Relaxed structures from a DFT study of these cases:
- Os (P63/mmc)
- pseudomorphic Os on Ta(110)

They can include metastable forms and reference structures, such as a clean host or a free molecule. Learned potentials proposed many of the starting structures, and made any amorphous part.

Whole layers (OsTa8), relaxed in r2SCAN+rVV10 with the first 2 atoms held:
9
Lattice="2.8529 0 0 1.9019 2.6897 0 0 0 38.3" pbc="T T F"
Ta 0 0 2
Ta 0.951 1.345 4.329
Ta 2.852 0.001 6.645
Ta 3.802 1.347 8.978
Ta 2.85 0.002 11.314
Ta 3.801 1.347 13.64
Ta 2.85 0.002 15.966
Ta 3.802 1.346 18.312
Os 2.851 0.001 20.266

Whole layers (OsTa8), relaxed in PBEsol with the first 2 atoms held:
9
Lattice="2.8418 0 0 1.8946 2.6793 0 0 0 38.1522" pbc="T T F"
Ta 0 0 1.992
Ta 0.947 1.34 4.313
Ta 1.895 2.679 6.617
Ta 0.949 1.339 8.937
Ta 1.897 2.678 11.26
Ta 0.951 1.337 13.576
Ta 1.899 2.677 15.893
Ta 0.952 1.336 18.227
Os 1.9 2.675 20.189

Whole layers (OsTa8), relaxed in rev-vdW-DF2 with the first 2 atoms held:
9
Lattice="2.8583 0 0 1.9055 2.6948 0 0 0 38.3732" pbc="T T F"
Ta 0 0 2.004
Ta 0.953 1.347 4.338
Ta 0 0 6.656
Ta 0.953 1.348 8.989
Ta 0.001 0 11.326
Ta 0.955 1.347 13.657
Ta 1.908 2.694 15.986
Ta 0.956 1.347 18.333
Os 1.909 2.694 20.308

Whole layers (OsTa8), relaxed in RPBE with the first 2 atoms held:
9
Lattice="2.8918 0 0 1.9279 2.7264 0 0 0 38.8232" pbc="T T F"
Ta 0 0 2.027
Ta 0.964 1.363 4.388
Ta 2.891 0 6.734
Ta 3.854 1.364 9.096
Ta 2.891 0 11.463
Ta 3.855 1.363 13.82
Ta 1.929 2.725 16.175
Ta 3.854 1.364 18.554
Os 2.889 0.001 20.525

Whole layers (Os2Ta8), relaxed in r2SCAN+rVV10 with the first 2 atoms held:
10
Lattice="2.8529 0 0 1.9019 2.6897 0 0 0 38.3" pbc="T T F"
Ta 0 0 2
Ta 0.951 1.345 4.329
Ta 1.903 2.689 6.643
Ta 0.953 1.343 8.973
Ta 1.908 2.684 11.309
Ta 0.965 1.333 13.639
Ta 1.923 2.673 15.959
Ta 3.75 1.381 18.285
Os 2.715 0.096 20.379
Os 1.351 1.057 22.298

Whole layers (Os2Ta8), relaxed in r2SCAN+rVV10 with the first 2 atoms held:
10
Lattice="2.8529 0 0 1.9019 2.6897 0 0 0 38.3" pbc="T T F"
Ta 0 0 2
Ta 0.951 1.345 4.329
Ta 2.852 0.001 6.643
Ta 3.804 1.346 8.973
Ta 2.851 0.003 11.309
Ta 3.795 1.354 13.639
Ta 2.839 0.013 15.96
Ta 1.012 1.305 18.287
Os 2.046 2.589 20.38
Os 3.409 1.627 22.3

Whole layers (Os2Ta8), relaxed in PBEsol with the first 2 atoms held:
10
Lattice="2.8418 0 0 1.8946 2.6793 0 0 0 38.1522" pbc="T T F"
Ta 0 0 1.992
Ta 0.947 1.34 4.313
Ta 0 0.001 6.617
Ta 3.789 1.341 8.935
Ta 0.001 0.001 11.259
Ta 0.953 1.338 13.578
Ta 1.904 2.675 15.889
Ta 3.733 1.383 18.207
Os 2.706 0.1 20.309
Os 1.343 1.062 22.227

Whole layers (Os2Ta8), relaxed in rev-vdW-DF2 with the first 2 atoms held:
10
Lattice="2.8583 0 0 1.9055 2.6948 0 0 0 38.3732" pbc="T T F"
Ta 0 0 2.004
Ta 0.953 1.347 4.338
Ta 1.906 2.694 6.656
Ta 0.955 1.346 8.986
Ta 1.909 2.692 11.324
Ta 0.962 1.341 13.657
Ta 1.919 2.686 15.98
Ta 3.755 1.387 18.311
Os 2.721 0.098 20.422
Os 1.353 1.063 22.356

Whole layers (Os2Ta8), relaxed in RPBE with the first 2 atoms held:
10
Lattice="2.8918 0 0 1.9279 2.7264 0 0 0 38.8232" pbc="T T F"
Ta 0 0 2.027
Ta 0.964 1.363 4.388
Ta 1.929 2.726 6.734
Ta 0.966 1.362 9.096
Ta 1.932 2.723 11.464
Ta 0.976 1.354 13.826
Ta 1.946 2.713 16.178
Ta 3.799 1.402 18.537
Os 2.75 0.101 20.656
Os 1.369 1.075 22.592

Whole layers (Os3Ta8, net moment 1.2 μB), relaxed in r2SCAN+rVV10 with the first 2 atoms held:
11
Lattice="2.8529 0 0 1.9019 2.6897 0 0 0 38.3" pbc="T T F"
Ta 0 0 2
Ta 0.951 1.345 4.329
Ta 2.851 0 6.643
Ta 3.801 1.345 8.975
Ta 1.901 2.686 11.311
Ta 0.953 1.338 13.638
Ta 1.905 2.681 15.975
Ta 3.742 1.381 18.282
Os 2.741 0.07 20.336
Os 1.424 1.002 22.454
Os 2.798 2.047 24.344

Whole layers (Os3Ta8, net moment 0.6 μB), relaxed in r2SCAN+rVV10 with the first 2 atoms held:
11
Lattice="2.8529 0 0 1.9019 2.6897 0 0 0 38.3" pbc="T T F"
Ta 0 0 2
Ta 0.951 1.345 4.329
Ta 2.851 0.002 6.643
Ta 3.801 1.347 8.975
Ta 0 0 11.31
Ta 0.954 1.342 13.635
Ta 1.91 2.684 15.972
Ta 3.763 1.374 18.275
Os 2.791 0.044 20.37
Os 1.419 1.015 22.398
Os 2.809 0.031 24.296

Whole layers (Os3Ta8), relaxed in PBEsol with the first 2 atoms held:
11
Lattice="2.8418 0 0 1.8946 2.6793 0 0 0 38.1522" pbc="T T F"
Ta 0 0 1.992
Ta 0.947 1.34 4.313
Ta 2.841 0 6.616
Ta 3.787 1.341 8.936
Ta 2.841 0 11.259
Ta 0.949 1.338 13.574
Ta 1.901 2.675 15.901
Ta 3.751 1.366 18.194
Os 2.784 0.04 20.296
Os 1.414 1.009 22.32
Os 2.786 0.039 24.23

Whole layers (Os3Ta8), relaxed in rev-vdW-DF2 with the first 2 atoms held:
11
Lattice="2.8583 0 0 1.9055 2.6948 0 0 0 38.3732" pbc="T T F"
Ta 0 0 2.004
Ta 0.953 1.347 4.338
Ta 0 0 6.655
Ta 3.81 1.348 8.987
Ta 1.906 2.693 11.325
Ta 0.956 1.345 13.654
Ta 1.914 2.689 15.993
Ta 3.773 1.374 18.299
Os 2.8 0.04 20.411
Os 1.426 1.012 22.45
Os 2.805 0.038 24.374

Whole layers (Os3Ta8), relaxed in RPBE with the first 2 atoms held:
11
Lattice="2.8918 0 0 1.9279 2.7264 0 0 0 38.8232" pbc="T T F"
Ta 0 0 2.027
Ta 0.964 1.363 4.388
Ta 2.891 0.001 6.733
Ta 3.853 1.365 9.096
Ta 0 0 11.463
Ta 0.967 1.361 13.82
Ta 1.936 2.721 16.189
Ta 3.811 1.395 18.523
Os 2.825 0.047 20.642
Os 1.438 1.028 22.689
Os 2.834 0.041 24.612

Whole layers (OsTa8), relaxed in r2SCAN+rVV10 with the first 2 atoms held:
9
Lattice="2.8529 0 0 1.9019 2.6897 0 0 0 38.3" pbc="T T F"
Ta 0 0 2
Ta 0.951 1.345 4.329
Ta 2.852 0.001 6.644
Ta 3.801 1.347 8.975
Ta 2.848 0.003 11.308
Ta 3.797 1.349 13.637
Ta 2.844 0.005 15.943
Os 3.795 1.35 18.058
Ta 2.843 0.006 20.078

Whole layers (OsTa8), relaxed in PBEsol with the first 2 atoms held:
9
Lattice="2.8418 0 0 1.8946 2.6793 0 0 0 38.1522" pbc="T T F"
Ta 0 0 1.992
Ta 0.947 1.34 4.313
Ta 0 0 6.616
Ta 3.788 1.34 8.938
Ta 2.84 0.001 11.257
Ta 3.787 1.341 13.572
Ta 2.84 0.001 15.876
Os 3.787 1.341 17.992
Ta 2.84 0.001 20.009

Whole layers (OsTa8), relaxed in rev-vdW-DF2 with the first 2 atoms held:
9
Lattice="2.8583 0 0 1.9055 2.6948 0 0 0 38.3732" pbc="T T F"
Ta 0 0 2.004
Ta 0.953 1.347 4.338
Ta 1.909 2.692 6.654
Ta 0.959 1.343 8.989
Ta 1.914 2.688 11.321
Ta 0.963 1.339 13.649
Ta 1.917 2.685 15.964
Os 0.965 1.337 18.093
Ta 1.919 2.684 20.125

Whole layers (OsTa8), relaxed in RPBE with the first 2 atoms held:
9
Lattice="2.8918 0 0 1.9279 2.7264 0 0 0 38.8232" pbc="T T F"
Ta 0 0 2.027
Ta 0.964 1.363 4.388
Ta 0 0 6.734
Ta 0.964 1.363 9.097
Ta 1.928 2.726 11.462
Ta 0.964 1.363 13.822
Ta 0 0 16.159
Os 0.964 1.363 18.304
Ta 0 0 20.337
